Computed properties of Fr2CsRbPt2H4 (Amm2)

This crystal was derived from Fr2PtH2 (I4/mmm; itself a constructed crystal) by replacing 25% of the Fr by Cs in an ordered pattern, then replacing 33.3% of the Fr by Rb in an ordered pattern.

Structure relaxed by HSE06 in a DFT program. Relaxed separately: r2SCAN and r2SCAN+SOC.

Computing times, on virtual CPUs of a shared AMD EPYC server
Method | k-points | One run
HSE06 | 4×4×4 | 97 s on 4 CPUs
r2SCAN | 4×4×4 | 75 s on 1 CPU
r2SCAN+SOC | 4×4×4 | 71 s on 2 CPUs
HISS | 3×3×3 | 91 s on 2 CPUs
One run is the wall time to compute the 10-atom cell from scratch, at fixed geometry with those k-points, plus any analysis of its bands, orbitals and charges, which differs between methods. Semilocal runs correct the energies, forces and stresses of HISS for a coarse k-mesh, and a single run's time leaves them out.

{"space_group": "Amm2 (No. 38)", "abc_angstrom": [6.356, 6.358, 13.414], "angles": [90, 90, 90], "sites": [["H", "2b", 0.5, 0, 0.6189], ["H", "2a", 0, 0, 0.127], ["H", "2a", 0, 0, 0.878], ["H", "2b", 0.5, 0, 0.3704], ["Pt", "2a", 0, 0, 0.0021], ["Pt", "2b", 0.5, 0, 0.4945], ["Cs", "2b", 0.5, 0, 0.8623], ["Rb", "2a", 0, 0, 0.3727], ["Fr", "2a", 0, 0, 0.6384], ["Fr", "2b", 0.5, 0, 0.1355]]}

At 0 K, HSE06 finds no imaginary vibration at the zone centre, though PBEsol in a DFT program finds a vibration that is very soft or unstable. Its HSE06 energy of mixing from Fr3CsPt2H4 and CsRb3Pt2H4 in the Amm2 structure is +4 meV/atom.

Property | Method and value
Band gap (eV) | HSE06 gives 1.97, r2SCAN gives 1.51, r2SCAN+SOC gives 1.18
Formation energy (eV/atom) | HSE06 gives −0.320, r2SCAN gives −0.354, r2SCAN+SOC gives −0.330
Volume per atom (Å³) | HSE06 gives 27.11, r2SCAN gives 26.47, r2SCAN+SOC gives 26.35
Harmonic-mean electron mass (m_e) | r2SCAN gives 0.461, r2SCAN+SOC gives 0.456

In HSE06 the gap is nearly direct in this ordered cell.